Relaxed point defects in AgAlIn2As2Te2 (P-4m2)

Each is one defect in a periodic cell, named by the atoms that it adds and removes. Nearby atoms may have rearranged, and its site needn't be the most stable one. Unless it was free, the lattice is the bulk crystal's, which may come from another functional.

One Ag vacancy (Ag7Al8As16In16Te16), relaxed in r2SCAN+rVV10:
63
Lattice="8.5805 8.5805 0 0 17.1611 0 17.1611 17.1611 12.6376" pbc="T T T"
Ag 4.29 4.29 0
Ag 0 8.581 0
Ag 4.29 12.871 0
Ag 4.444 8.581 0.099
Ag 4.137 17.161 0.099
Te 6.694 8.581 1.641
Te 10.467 25.742 1.641
Te 6.459 12.857 1.705
Te 10.702 12.857 1.705
Te 6.396 17.161 1.694
Te 10.765 17.161 1.694
Te 6.459 21.465 1.705
Te 10.702 21.465 1.705
In 6.436 6.491 3.458
In 6.436 10.67 3.458
In 6.432 15.008 3.478
In 10.729 15.008 3.478
In 6.432 19.314 3.478
In 10.729 19.314 3.478
In 10.725 23.652 3.458
In 10.725 27.831 3.458
As 8.581 10.727 5.021
As 8.581 15.019 5.02
As 12.875 15.02 5.018
As 8.581 19.303 5.02
As 12.875 19.302 5.018
As 8.581 23.595 5.021
As 12.866 23.6 5.018
As 12.866 27.883 5.018
Al 8.581 8.581 6.319
Al 8.581 12.868 6.313
Al 12.871 12.871 6.319
Al 8.581 17.161 6.319
Al 12.874 17.161 6.324
Al 8.581 21.454 6.313
Al 12.871 21.451 6.319
Al 12.868 25.742 6.324
As 10.722 12.866 7.62
As 10.722 17.161 7.618
As 15.015 17.161 7.617
As 15.02 21.447 7.62
As 10.722 21.456 7.62
As 10.727 25.742 7.617
As 15.019 25.742 7.618
As 15.02 30.036 7.62
In 15.071 19.305 9.18
In 19.251 19.305 9.18
In 15.008 23.593 9.159
In 19.314 23.593 9.159
In 15.008 27.89 9.159
In 19.314 27.89 9.159
In 15.071 32.178 9.18
In 19.251 32.178 9.18
Te 17.161 23.557 10.944
Te 21.465 23.62 10.932
Te 17.161 27.926 10.944
Te 21.465 27.864 10.932
Te 21.437 32.2 10.932
Te 21.437 36.444 10.932
Te 17.161 19.047 10.996
Te 17.161 32.436 10.996
Ag 17.161 21.298 12.539
Ag 17.161 30.186 12.539
